Relaxed point defects in BaCaTe2 (R-3m)

Each is one defect in a periodic cell, named by the atoms that it adds and removes. Nearby atoms may have rearranged, and its site needn't be the most stable one. Unless it was free, the lattice is the bulk crystal's, which may come from another functional.

Te in place of one Ca atom (Ba12Ca11Te25, charge -2), loosely relaxed in r2SCAN+rVV10:
48
Lattice="-9.4355 2.7238 -7.7379 -2.3589 -9.5333 -7.7379 -11.7944 1.3619 7.7379" pbc="T T T"
Ca -11.758 -4.076 -11.609
Te -11.773 -6.799 -9.865
Te -7.084 -6.769 -9.896
Te -9.4 -2.753 -9.894
Te -14.089 -2.722 -9.898
Ba -19.001 -5.363 -7.946
Ba -11.721 -1.337 -7.815
Ba -14.128 -5.454 -7.679
Ba -16.405 -1.301 -7.734
Ba -9.454 2.709 -7.7
Ba -9.481 -5.477 -7.645
Ba -4.813 -5.411 -7.639
Ba -7.092 -1.471 -7.636
Te -9.324 -8.232 -5.653
Te -16.562 -4.073 -5.704
Te -11.789 -3.963 -5.653
Te -14.022 0.071 -5.666
Te -4.693 -8.157 -5.585
Te -21.228 -4.085 -5.585
Te -9.409 0.012 -5.586
Te -7.085 -4.098 -5.535
Ca -16.488 -6.789 -3.963
Ca -14.121 -2.61 -3.997
Ca -16.39 1.329 -4.001
Ca -7.076 -6.837 -3.854
Ca -18.868 -2.726 -3.922
Ca -9.456 -2.713 -3.857
Ca -4.674 -2.701 -3.887
Ca -7.05 1.387 -3.875
Ca -11.747 1.388 -3.84
Te -12.475 -7.219 -2.534
Te -14.457 -5.066 -2.172
Te -16.546 -1.383 -2.205
Te -7.043 -1.307 -2.159
Te -2.307 -1.331 -2.209
Te -18.684 2.25 -2.173
Te -9.141 -5.278 -2.133
Te -11.777 -1.339 -2.145
Te -14.122 2.723 -2.143
Ba -11.783 -4.24 -0.204
Ba -14.22 -0.038 -0.076
Ba -4.661 0.048 -0.074
Ba -9.427 0.025 0.06
Te -9.448 -2.778 2.034
Te -11.924 1.285 1.978
Te -14.11 -2.761 2.083
Te -16.525 1.415 2.08
Ca -11.76 -1.348 3.779

Te in place of one Ca atom (Ba12Ca11Te25, charge +1, atomic moments summing to 0.6 μB), relaxed in r2SCAN+rVV10:
48
Lattice="-9.4355 2.7238 -7.7379 -2.3589 -9.5333 -7.7379 -11.7944 1.3619 7.7379" pbc="T T T"
Ca -11.788 -4.111 -11.608
Te -11.804 -6.822 -9.864
Te -7.107 -6.813 -9.866
Te -14.174 -2.741 -9.881
Te -9.423 -2.749 -9.852
Ba -14.177 -5.455 -7.768
Ba -11.787 -1.412 -7.753
Ba -18.855 -5.468 -7.708
Ba -9.442 -5.498 -7.714
Ba -4.802 -5.42 -7.665
Ba -7.091 -1.342 -7.723
Te -9.282 -8.288 -5.677
Te -4.696 -8.195 -5.61
Te -21.231 -4.104 -5.613
Te -16.517 -4.085 -5.611
Te -7.131 -4.059 -5.576
Te -14.138 -0.064 -5.639
Te -9.453 -0.001 -5.625
Te -11.848 -4.2 -5.478
Ca -7.039 -6.871 -3.91
Te -11.794 -6.825 -3.867
Ca -18.877 -2.737 -3.867
Ca -9.45 -2.686 -3.861
Ca -4.723 -2.737 -3.868
Ca -16.453 1.312 -3.919
Ca -11.798 1.349 -3.874
Ca -7.092 1.359 -3.865
Ca -16.559 -6.775 -3.828
Ca -14.22 -2.7 -3.819
Te -18.828 2.807 -2.257
Te -9.525 -5.536 -2.241
Te -2.315 -1.415 -2.159
Te -14.314 -5.359 -2.063
Te -11.796 -1.36 -2.122
Te -7.088 -1.388 -2.145
Te -16.536 -1.326 -2.1
Te -14.156 2.697 -2.128
Ba -4.645 -0.054 -0.071
Ba -14.157 -8.15 -0.024
Ba -11.834 -4.101 -0.005
Ba -7.108 -4.111 -0.021
Ba -14.131 -0.001 0.022
Ba -9.405 -0.011 0.005
Te -14.152 -2.725 2.145
Te -9.444 -2.749 2.119
Te -16.503 1.352 2.146
Te -11.711 1.428 2.242
Ca -11.791 -1.424 3.862

Te in place of one Ca atom (Ba12Ca11Te25, charge -1, atomic moments summing to 0.5 μB), relaxed in r2SCAN+rVV10:
48
Lattice="-9.4355 2.7238 -7.7379 -2.3589 -9.5333 -7.7379 -11.7944 1.3619 7.7379" pbc="T T T"
Ca -11.776 -4.095 -11.606
Te -11.788 -6.808 -9.869
Te -7.085 -6.78 -9.9
Te -9.41 -2.752 -9.898
Te -14.132 -2.738 -9.899
Ba -18.928 -5.406 -7.831
Ba -11.746 -1.342 -7.818
Ba -14.12 -5.467 -7.668
Ba -9.484 -5.478 -7.652
Ba -4.82 -5.418 -7.656
Ba -7.1 -1.468 -7.659
Te -9.323 -8.235 -5.652
Te -16.545 -4.067 -5.681
Te -11.793 -3.963 -5.651
Te -14.064 0.049 -5.681
Te -4.663 -8.187 -5.629
Te -21.226 -4.085 -5.59
Te -9.418 0.05 -5.631
Te -7.092 -4.097 -5.542
Ca -16.539 -6.802 -3.972
Ca -14.119 -2.605 -3.99
Ca -16.389 1.33 -3.989
Ca -7.057 -6.877 -3.896
Ca -18.863 -2.724 -3.902
Ca -9.482 -2.677 -3.898
Ca -4.693 -2.714 -3.874
Ca -11.761 1.377 -3.861
Ca -7.073 1.38 -3.872
Te -12.173 -7.028 -2.584
Te -9.26 -5.347 -2.17
Te -14.404 -5.134 -2.193
Te -16.536 -1.375 -2.185
Te -7.077 -1.338 -2.166
Te -2.29 -1.327 -2.203
Te -18.723 2.354 -2.196
Te -11.781 -1.341 -2.137
Te -14.126 2.721 -2.137
Ba -11.789 -4.158 -0.094
Ba -4.674 0.027 -0.082
Ba -14.105 -8.147 -0.041
Ba -7.011 -4.048 -0.015
Ba -14.192 -0.024 -0.048
Ba -9.431 0.034 0.069
Te -14.151 -2.763 2.095
Te -9.432 -2.768 2.059
Te -11.894 1.298 2.073
Te -16.542 1.377 2.095
Ca -11.797 -1.398 3.766

Ba in place of one Te atom (Ba13Ca12Te23, charge +2), loosely relaxed in r2SCAN+rVV10:
48
Lattice="-9.4355 2.7238 -7.7379 -2.3589 -9.5333 -7.7379 -11.7944 1.3619 7.7379" pbc="T T T"
Ca -11.729 -3.482 -11.749
Ba -11.962 -6.822 -10.864
Te -14.106 -2.771 -9.863
Te -7.063 -6.812 -9.817
Te -9.424 -2.704 -9.821
Ba -18.886 -5.432 -7.739
Ba -11.777 -1.373 -7.702
Ba -7.066 -1.349 -7.713
Ba -9.428 -5.449 -7.597
Ba -14.175 -5.401 -7.528
Te -14.396 -0.144 -5.759
Te -16.593 -4.08 -5.56
Te -7.03 -4.055 -5.571
Te -9.39 -8.194 -5.532
Te -4.639 -8.201 -5.492
Te -11.781 -4.037 -5.526
Te -9.422 0.101 -5.464
Te -21.344 -4.152 -5.429
Ca -12.34 1.022 -4.094
Ca -6.571 1.11 -3.977
Ca -11.802 -6.817 -3.867
Ca -7.065 -6.774 -3.861
Ca -16.472 -6.818 -3.831
Ca -14.199 -2.767 -3.844
Ca -18.88 -2.728 -3.788
Ca -9.4 -2.732 -3.848
Ca -4.692 -2.713 -3.84
Ca -16.565 1.342 -3.848
Te -9.488 -5.482 -2.17
Te -11.717 -1.35 -2.163
Te -14.069 2.792 -2.171
Te -14.157 -5.442 -2.112
Te -2.369 -1.373 -2.1
Te -16.498 -1.347 -2.101
Te -7.077 -1.341 -2.116
Te -18.858 2.719 -2.109
Ba -7.194 -4.168 -0.094
Ba -14.023 0.085 -0.144
Ba -16.498 -4.066 0.012
Ba -11.79 -4.114 -0.003
Ba -4.725 0.012 0.026
Ba -9.406 -0.036 0.175
Te -14.118 -2.49 1.998
Te -16.316 1.284 2.017
Te -9.464 -2.794 2.168
Te -11.78 1.366 2.188
Ca -11.769 -1.318 3.902
Ba -11.798 1.359 7.692

Ba in place of one Te atom (Ba13Ca12Te23, charge +4), relaxed in r2SCAN+rVV10:
48
Lattice="-9.4355 2.7238 -7.7379 -2.3589 -9.5333 -7.7379 -11.7944 1.3619 7.7379" pbc="T T T"
Ca -11.753 -3.418 -11.827
Ba -11.858 -6.781 -10.881
Te -14.058 -2.814 -9.853
Te -7.199 -6.823 -9.795
Te -9.51 -2.826 -9.793
Ba -18.889 -5.45 -7.774
Ba -11.791 -1.347 -7.696
Ba -14.333 -5.301 -7.454
Ba -9.276 -5.361 -7.433
Te -14.426 -0.158 -5.757
Te -9.407 -8.194 -5.567
Te -11.795 -4.05 -5.565
Te -16.656 -4.071 -5.518
Te -6.978 -4.024 -5.508
Te -4.564 -8.231 -5.421
Te -21.373 -4.169 -5.376
Te -9.417 0.178 -5.388
Ca -12.354 1.022 -4.131
Ca -6.512 1.062 -4.067
Ca -11.814 -6.823 -3.87
Ca -16.479 -6.829 -3.847
Ca -7.048 -6.778 -3.845
Ca -14.226 -2.757 -3.835
Ca -18.913 -2.744 -3.751
Ca -9.398 -2.718 -3.835
Ca -4.651 -2.685 -3.836
Ca -16.573 1.318 -3.842
Te -9.491 -5.485 -2.192
Te -11.669 -1.284 -2.173
Te -13.99 2.802 -2.183
Te -14.174 -5.441 -2.131
Te -16.522 -1.36 -2.106
Te -2.35 -1.364 -2.114
Te -7.096 -1.269 -2.113
Te -18.871 2.702 -2.131
Ba -14.037 0.081 -0.193
Ba -7.199 -4.169 -0.118
Ba -16.502 -4.065 -0.012
Ba -11.804 -4.107 -0.037
Ba -18.858 0.004 -0.003
Ba -4.704 -0.008 0.034
Ba -9.399 -0.231 0.264
Te -14.121 -2.449 1.955
Te -16.276 1.26 1.97
Te -11.749 1.385 2.099
Te -9.486 -2.853 2.211
Ca -11.785 -1.322 3.885
Ba -11.779 1.368 7.662

Ba in place of one Te atom (Ba13Ca12Te23, charge +3, atomic moments summing to 0.2 μB), relaxed in r2SCAN+rVV10:
48
Lattice="-9.4355 2.7238 -7.7379 -2.3589 -9.5333 -7.7379 -11.7944 1.3619 7.7379" pbc="T T T"
Ca -11.758 -3.432 -11.804
Ba -11.869 -6.8 -10.923
Te -14.078 -2.795 -9.852
Te -7.157 -6.815 -9.814
Te -9.48 -2.792 -9.819
Ba -18.864 -5.449 -7.759
Ba -11.786 -1.363 -7.699
Ba -7.068 -1.377 -7.733
Ba -14.188 -5.391 -7.51
Ba -9.412 -5.438 -7.522
Te -14.41 -0.152 -5.756
Te -16.594 -4.088 -5.555
Te -9.386 -8.199 -5.519
Te -7.032 -4.056 -5.542
Te -11.787 -4.029 -5.516
Te -4.607 -8.211 -5.446
Te -21.345 -4.153 -5.397
Te -9.419 0.136 -5.416
Ca -12.353 1.027 -4.112
Ca -6.52 1.067 -4.044
Ca -11.813 -6.821 -3.854
Ca -16.478 -6.819 -3.836
Ca -7.059 -6.773 -3.846
Ca -14.213 -2.766 -3.841
Ca -18.874 -2.726 -3.795
Ca -9.398 -2.727 -3.836
Ca -4.69 -2.709 -3.839
Ca -16.574 1.33 -3.845
Te -9.492 -5.483 -2.172
Te -11.685 -1.294 -2.168
Te -14.015 2.795 -2.176
Te -14.169 -5.438 -2.107
Te -16.507 -1.354 -2.108
Te -2.371 -1.373 -2.102
Te -7.091 -1.288 -2.111
Te -18.864 2.705 -2.103
Ba -14.03 0.084 -0.17
Ba -7.199 -4.165 -0.099
Ba -16.521 -4.062 -0.002
Ba -11.791 -4.085 -0.024
Ba -4.717 0.003 0.035
Ba -9.405 -0.061 0.209
Te -14.131 -2.459 1.972
Te -16.291 1.254 1.986
Te -9.473 -2.793 2.177
Te -11.786 1.363 2.183
Ca -11.776 -1.326 3.899
Ba -11.79 1.364 7.68

Ca in place of one Te atom (Ba12Ca13Te23, charge +2), relaxed in r2SCAN+rVV10:
48
Lattice="-9.4355 2.7238 -7.7379 -2.3589 -9.5333 -7.7379 -11.7944 1.3619 7.7379" pbc="T T T"
Ca -11.765 -3.508 -11.629
Ca -11.811 -6.813 -11.243
Te -7.017 -6.82 -9.806
Te -14.15 -2.686 -9.836
Te -9.411 -2.665 -9.811
Ba -9.463 -5.463 -7.725
Ba -18.916 -5.429 -7.705
Ba -14.132 -5.446 -7.717
Ba -4.695 -5.445 -7.692
Ba -11.774 -1.33 -7.673
Ba -7.065 -1.34 -7.694
Te -14.336 -0.107 -5.685
Te -9.415 -8.171 -5.595
Te -16.545 -4.114 -5.598
Te -11.787 -4.069 -5.591
Te -7.076 -4.084 -5.598
Te -4.587 -8.229 -5.391
Te -21.357 -4.162 -5.373
Te -9.42 0.143 -5.39
Ca -16.443 -6.818 -3.855
Ca -11.797 -6.811 -3.879
Ca -14.197 -2.789 -3.859
Ca -12.295 1.07 -3.913
Ca -6.569 1.096 -3.886
Ca -16.59 1.357 -3.862
Ca -7.097 -6.776 -3.845
Ca -9.418 -2.757 -3.842
Ca -18.851 -2.716 -3.801
Ca -4.707 -2.714 -3.85
Te -9.488 -5.476 -2.141
Te -14.153 -5.45 -2.105
Te -16.516 -1.362 -2.102
Te -11.772 -1.435 -2.137
Te -7.044 -1.378 -2.092
Te -2.359 -1.362 -2.11
Te -18.872 2.729 -2.106
Te -14.205 2.782 -2.144
Ba -14.069 0.054 -0.115
Ba -11.801 -4.135 0.033
Ba -7.184 -4.148 -0.031
Ba -9.423 0.015 0.023
Ba -4.678 -0.001 0.066
Te -14.128 -2.532 2.045
Te -16.339 1.292 2.046
Te -9.474 -2.742 2.14
Te -11.763 1.381 2.128
Ca -11.765 -1.294 3.882
Ba -11.799 1.359 7.693

Ca in place of one Te atom (Ba12Ca13Te23, charge +4), loosely relaxed in r2SCAN+rVV10:
48
Lattice="-9.4355 2.7238 -7.7379 -2.3589 -9.5333 -7.7379 -11.7944 1.3619 7.7379" pbc="T T T"
Ca -11.813 -6.811 -11.7
Ca -11.763 -3.411 -11.676
Te -7.102 -6.822 -9.77
Te -14.122 -2.746 -9.82
Te -9.457 -2.737 -9.766
Ba -18.91 -5.453 -7.734
Ba -11.797 -1.334 -7.677
Ba -9.323 -5.383 -7.529
Ba -14.281 -5.342 -7.54
Te -14.391 -0.135 -5.724
Te -9.413 -8.177 -5.585
Te -11.789 -4.06 -5.584
Te -16.625 -4.086 -5.531
Te -7.012 -4.048 -5.529
Te -4.595 -8.218 -5.408
Te -21.344 -4.152 -5.362
Te -9.414 0.134 -5.4
Ca -12.371 1.024 -3.984
Ca -11.803 -6.813 -3.879
Ca -6.486 1.051 -3.936
Ca -16.457 -6.823 -3.848
Ca -7.099 -6.768 -3.815
Ca -14.212 -2.766 -3.845
Ca -9.408 -2.768 -3.814
Ca -4.681 -2.7 -3.829
Ca -16.576 1.334 -3.845
Ca -18.867 -2.721 -3.729
Te -9.505 -5.49 -2.146
Te -14.163 -5.433 -2.123
Te -16.502 -1.354 -2.09
Te -11.706 -1.364 -2.146
Te -2.364 -1.365 -2.114
Te -7.083 -1.326 -2.081
Te -18.861 2.712 -2.124
Te -14.106 2.797 -2.147
Ba -7.21 -4.163 -0.059
Ba -14.042 0.067 -0.14
Ba -16.479 -4.062 0.024
Ba -11.816 -4.121 0.005
Ba -18.834 0.022 0.025
Ba -4.698 -0.016 0.058
Ba -9.409 -0.164 0.198
Te -14.123 -2.486 2.011
Te -16.296 1.272 2.014
Te -11.746 1.389 2.106
Te -9.491 -2.82 2.209
Ca -11.777 -1.306 3.892
Ba -11.784 1.368 7.593

Ca in place of one Te atom (Ba12Ca13Te23, charge +3, atomic moments summing to 0.2 μB), loosely relaxed in r2SCAN+rVV10:
48
Lattice="-9.4355 2.7238 -7.7379 -2.3589 -9.5333 -7.7379 -11.7944 1.3619 7.7379" pbc="T T T"
Ca -11.77 -3.457 -11.638
Ca -11.805 -6.814 -11.49
Te -7.045 -6.822 -9.789
Te -14.145 -2.703 -9.827
Te -9.428 -2.69 -9.795
Ba -18.912 -5.44 -7.711
Ba -14.177 -5.411 -7.661
Ba -9.425 -5.44 -7.664
Ba -4.687 -5.433 -7.7
Ba -11.788 -1.329 -7.672
Ba -7.05 -1.342 -7.702
Te -14.361 -0.119 -5.698
Te -9.415 -8.172 -5.591
Te -16.565 -4.11 -5.575
Te -11.787 -4.067 -5.587
Te -7.06 -4.074 -5.576
Te -4.588 -8.228 -5.38
Te -21.348 -4.157 -5.351
Te -9.416 0.141 -5.378
Ca -16.445 -6.82 -3.852
Ca -11.8 -6.813 -3.876
Ca -14.201 -2.783 -3.855
Ca -12.341 1.048 -3.933
Ca -6.519 1.068 -3.897
Ca -16.588 1.351 -3.855
Ca -7.109 -6.768 -3.83
Ca -9.417 -2.768 -3.827
Ca -18.844 -2.713 -3.776
Ca -4.7 -2.712 -3.843
Te -9.499 -5.483 -2.136
Te -14.157 -5.442 -2.111
Te -16.508 -1.359 -2.098
Te -11.749 -1.405 -2.14
Te -7.055 -1.364 -2.086
Te -2.363 -1.363 -2.112
Te -18.866 2.722 -2.108
Te -14.172 2.79 -2.143
Ba -14.059 0.057 -0.123
Ba -7.197 -4.155 -0.034
Ba -11.811 -4.125 0.025
Ba -9.416 -0.041 0.08
Ba -4.686 -0.012 0.067
Te -14.127 -2.513 2.034
Te -16.318 1.28 2.034
Te -11.757 1.384 2.12
Te -9.482 -2.76 2.166
Ca -11.769 -1.295 3.887
Ba -11.792 1.365 7.637
